Relaxed surfaces of MnCo2Ga8 (P4/mmm)

Miller indices refer to the conventional cell with roughly a = 5.7 Å, c = 5.7 Å. A slab's termination, or an adsorbate's site, needn't be the most stable one. Unless it was free, the lattice is the bulk crystal's, which may come from another functional.

A (001) slab (8 Co, 32 Ga and 4 Mn atoms, net moment 0.2 μB), relaxed in r2SCAN with the first 18 atoms held:
44
Lattice="8.0805 0 0 0 8.0805 0 0 0 25.167" pbc="T T F"
Ga 2.156 0 11.216
Ga 5.925 0 11.216
Ga 4.04 1.901 11.21
Ga 0 2.156 11.216
Ga 1.901 4.04 11.21
Ga 6.179 4.04 11.21
Ga 0 5.925 11.216
Ga 4.04 6.179 11.21
Mn 0 0 12.583
Mn 4.04 4.04 12.583
Ga 2.156 0 13.951
Ga 5.925 0 13.951
Ga 4.04 1.901 13.957
Ga 0 2.156 13.951
Ga 1.901 4.04 13.957
Ga 6.179 4.04 13.957
Ga 0 5.925 13.951
Ga 4.04 6.179 13.957
Ga 4.04 1.522 8.512
Ga 1.522 4.04 8.512
Ga 6.559 4.04 8.512
Ga 4.04 6.559 8.512
Ga 1.851 0 8.598
Ga 6.23 0 8.598
Ga 0 1.851 8.598
Ga 0 6.23 8.598
Mn 4.04 4.04 9.627
Co 2.095 2.095 9.677
Co 5.985 2.095 9.677
Co 2.095 5.985 9.677
Co 5.985 5.985 9.677
Mn 0 0 15.528
Co 1.944 1.944 15.487
Co 6.136 1.944 15.487
Co 1.944 6.136 15.487
Co 6.136 6.136 15.487
Ga 4.04 2.187 16.576
Ga 2.187 4.04 16.576
Ga 5.894 4.04 16.576
Ga 4.04 5.894 16.576
Ga 2.514 0 16.655
Ga 5.566 0 16.655
Ga 0 2.514 16.655
Ga 0 5.566 16.655

A (201) slab (20 Co, 80 Ga and 10 Mn atoms, net moment 6.4 μB), relaxed in r2SCAN with the first 40 atoms held:
110
Lattice="11.4275 0 0 5.7137 12.2953 0 0 0 26.9283" pbc="T T F"
Ga 7.226 11.559 11.498
Ga 9.903 11.559 11.485
Ga 12.952 11.559 11.485
Ga 15.629 11.559 11.498
Ga 4.201 5.333 11.647
Ga 7.226 5.333 11.647
Ga 9.903 5.322 11.655
Ga 12.952 5.322 11.655
Mn 5.714 9.64 12.199
Mn 11.427 9.64 12.199
Ga 4.189 1.663 12.744
Ga 7.238 1.663 12.744
Ga 1.513 1.651 12.751
Ga 9.915 1.651 12.751
Ga 4.201 7.721 12.9
Ga 7.226 7.721 12.9
Ga 9.903 7.721 12.914
Ga 12.952 7.721 12.914
Co 5.714 5.899 13.47
Co 11.427 5.905 13.458
Co 8.577 12.05 13.464
Co 14.278 12.05 13.464
Ga 4.189 4.084 14.015
Ga 7.238 4.084 14.015
Ga 9.915 4.084 14.028
Ga 12.94 4.084 14.028
Ga 9.903 10.142 14.184
Ga 12.952 10.142 14.184
Ga 7.226 10.153 14.177
Ga 15.629 10.153 14.177
Mn 5.714 2.165 14.729
Mn 11.427 2.165 14.729
Ga 4.189 6.483 15.273
Ga 7.238 6.483 15.273
Ga 9.915 6.471 15.281
Ga 12.94 6.471 15.281
Ga 1.513 0.246 15.43
Ga 4.189 0.246 15.443
Ga 7.238 0.246 15.443
Ga 9.915 0.246 15.43
Ga 10.22 3.095 7.598
Ga 12.635 3.095 7.598
Ga 7.532 10.329 7.826
Ga 15.323 10.329 7.826
Ga 10.072 10.344 7.907
Ga 12.783 10.344 7.907
Ga 3.151 4.78 8.087
Ga 8.276 4.78 8.087
Co 5.714 8.834 8.439
Co 3.213 2.45 8.488
Co 8.215 2.45 8.488
Co 11.427 8.477 8.542
Ga 1.646 0.638 8.854
Ga 9.782 0.638 8.854
Mn 5.714 4.352 8.94
Ga 4.357 0.396 9.021
Ga 7.07 0.396 9.021
Ga 9.838 6.702 9.02
Ga 13.017 6.702 9.02
Ga 4.416 6.762 9.097
Ga 7.011 6.762 9.097
Mn 11.427 4.727 9.505
Mn 5.714 11.118 9.485
Ga 7.256 9.097 10.281
Ga 9.873 9.077 10.284
Ga 12.982 9.077 10.284
Ga 15.599 9.097 10.281
Ga 1.592 2.911 10.43
Ga 9.835 2.911 10.43
Ga 4.228 2.959 10.554
Ga 7.2 2.959 10.554
Co 11.427 1.087 10.732
Co 5.714 1.08 10.917
Co 8.507 7.223 11.003
Co 14.348 7.223 11.003
Co 2.826 4.607 15.98
Co 8.601 4.607 15.98
Co 11.427 10.743 16.026
Co 5.714 10.702 16.054
Ga 7.356 8.941 16.414
Ga 15.499 8.941 16.414
Ga 4.102 2.704 16.587
Ga 7.326 2.704 16.587
Ga 10.04 8.82 16.578
Ga 12.815 8.82 16.578
Ga 1.443 2.764 16.7
Ga 9.985 2.764 16.7
Mn 5.714 0.766 17.391
Mn 11.427 6.582 17.36
Mn 5.714 7.286 17.412
Ga 4.431 4.993 17.847
Ga 6.997 4.993 17.847
Ga 7.123 11.379 17.931
Ga 15.732 11.379 17.931
Ga 9.941 11.143 18.007
Ga 12.914 11.143 18.007
Ga 9.595 5.009 18.256
Ga 13.26 5.009 18.256
Co 5.714 2.948 18.405
Co 11.427 3.44 18.533
Co 8.457 9.376 18.458
Co 14.398 9.376 18.458
Ga 3.599 7.134 18.92
Ga 7.828 7.134 18.92
Ga 1.344 1.479 19.029
Ga 10.084 1.479 19.029
Ga 3.898 1.5 19.08
Ga 7.529 1.5 19.08
Ga 10.205 8.068 19.234
Ga 12.65 8.068 19.234

A (112) slab (12 Co, 48 Ga and 6 Mn atoms, net moment 1.1 μB), relaxed in r2SCAN with the first 28 atoms held:
66
Lattice="8.0805 0 0 0 9.743 0 0 0 27.8397" pbc="T T F"
Ga 1.901 0.458 11.67
Ga 6.179 0.458 11.67
Co 2.016 2.89 11.657
Co 6.065 2.89 11.657
Ga 2.156 5.319 11.655
Ga 5.925 5.319 11.655
Ga 4.04 3.739 12.712
Ga 0 8.634 12.718
Mn 0 6.083 12.789
Ga 0 3.531 12.859
Ga 4.04 8.427 12.866
Ga 1.901 1.964 13.907
Ga 6.179 1.964 13.907
Ga 2.156 6.847 13.922
Ga 5.925 6.847 13.922
Co 2.016 9.275 13.92
Co 6.065 9.275 13.92
Ga 0 0.405 14.965
Mn 4.04 2.732 15.046
Ga 4.04 5.273 14.99
Ga 4.04 0.19 15.102
Ga 0 5.059 15.127
Ga 1.901 3.499 16.185
Ga 6.179 3.499 16.185
Co 2.016 5.932 16.172
Co 6.065 5.932 16.172
Ga 2.156 8.36 16.169
Ga 5.925 8.36 16.169
Ga 5.96 1.041 7.299
Ga 3.928 2.695 7.957
Ga 4.234 7.675 7.997
Co 3.961 0.273 8.178
Ga 4.058 5.225 8.316
Ga 0.024 0.56 8.397
Ga 8.036 5.592 8.541
Ga 1.92 8.665 8.94
Ga 1.924 3.969 9.324
Ga 6.236 8.77 9.299
Mn 2.087 1.502 9.41
Ga 6.045 3.873 9.436
Co 2.075 6.328 9.378
Co 5.986 6.332 9.398
Ga 0.041 7.271 10.447
Mn 4.013 9.257 10.423
Ga 7.982 2.191 10.468
Ga 4.187 2.088 10.6
Ga 4.03 6.772 10.779
Ga 8.062 2.02 17.076
Ga 0.135 6.628 17.329
Ga 3.96 6.628 17.302
Ga 4.031 1.557 17.393
Mn 0.002 9.23 17.358
Mn 6.108 7.342 18.408
Co 6.098 2.529 18.464
Co 1.915 2.554 18.471
Ga 5.907 4.875 18.466
Ga 2.039 4.971 18.451
Ga 2.077 0.144 18.683
Ga 5.994 0.187 18.785
Ga 4.037 8.416 19.222
Ga 3.993 3.184 19.349
Ga 8.057 3.668 19.528
Co 7.996 8.534 19.616
Ga 0.047 1.195 19.879
Ga 1.893 7.258 19.877
Ga 7.645 6.133 20.124

A (111) slab (16 Co, 64 Ga and 8 Mn atoms, net moment 7 μB), relaxed in r2SCAN with the first 44 atoms held:
88
Lattice="8.0805 0 0 0 13.558 0 0 0 25.8452" pbc="T T F"
Ga 0 1.938 10.384
Ga 4.04 8.712 10.401
Ga 1.901 5.231 10.482
Ga 6.179 5.231 10.482
Ga 2.156 12.015 10.486
Ga 5.925 12.015 10.486
Ga 4.04 1.791 10.593
Ga 0 8.555 10.602
Co 2.016 2.942 11.304
Co 6.065 2.942 11.304
Mn 4.04 6.334 11.3
Co 2.016 9.726 11.297
Co 6.065 9.726 11.297
Mn 0 13.113 11.3
Ga 0 4.113 11.999
Ga 4.04 10.877 12.008
Ga 2.156 0.653 12.115
Ga 5.925 0.653 12.115
Ga 1.901 7.437 12.119
Ga 6.179 7.437 12.119
Ga 4.04 3.956 12.2
Ga 0 10.731 12.217
Ga 0 6.309 13.629
Ga 4.04 13.083 13.646
Ga 2.156 2.828 13.73
Ga 5.925 2.828 13.73
Ga 1.901 9.602 13.726
Ga 6.179 9.602 13.726
Ga 4.04 6.162 13.837
Ga 0 12.926 13.846
Co 2.016 0.54 14.541
Co 6.065 0.54 14.541
Mn 0 3.926 14.545
Co 2.016 7.313 14.548
Co 6.065 7.313 14.548
Mn 4.04 10.705 14.545
Ga 0 8.484 15.243
Ga 4.04 1.69 15.253
Ga 2.156 5.024 15.36
Ga 5.925 5.024 15.36
Ga 4.04 8.327 15.444
Ga 1.901 11.808 15.363
Ga 6.179 11.808 15.363
Ga 0 1.544 15.461
Ga 4.04 5.525 6.5
Ga 0 11.68 6.904
Ga 0 4.498 7.182
Ga 4.04 11.511 7.296
Ga 2.562 0.838 7.546
Ga 5.519 0.838 7.546
Mn 4.04 3.098 7.537
Ga 2.103 7.513 7.758
Ga 5.977 7.513 7.758
Co 2.076 5.207 7.883
Co 6.005 5.207 7.883
Co 1.948 12.158 8.097
Co 6.133 12.158 8.097
Ga 0 0.039 8.712
Ga 2.268 9.823 8.679
Ga 5.812 9.823 8.679
Ga 1.778 3.053 8.861
Ga 6.302 3.053 8.861
Ga 4.04 5.852 9.014
Ga 0 6.376 9.024
Ga 4.04 13.153 9.343
Mn 0 10.969 9.525
Mn 0 6.07 16.32
Ga 4.04 3.887 16.502
Ga 0 10.663 16.821
Ga 4.04 11.187 16.831
Ga 1.778 0.429 16.984
Ga 6.302 0.429 16.984
Ga 0 3.443 17.133
Ga 2.268 7.217 17.166
Ga 5.812 7.217 17.166
Co 1.948 4.882 17.749
Co 6.133 4.882 17.749
Co 2.076 11.833 17.963
Co 6.005 11.833 17.963
Ga 2.103 9.526 18.088
Ga 5.977 9.526 18.088
Mn 4.04 0.384 18.308
Ga 2.562 2.644 18.299
Ga 5.519 2.644 18.299
Ga 4.04 5.529 18.549
Ga 0 12.541 18.663
Ga 0 5.36 18.942
Ga 4.04 11.515 19.345
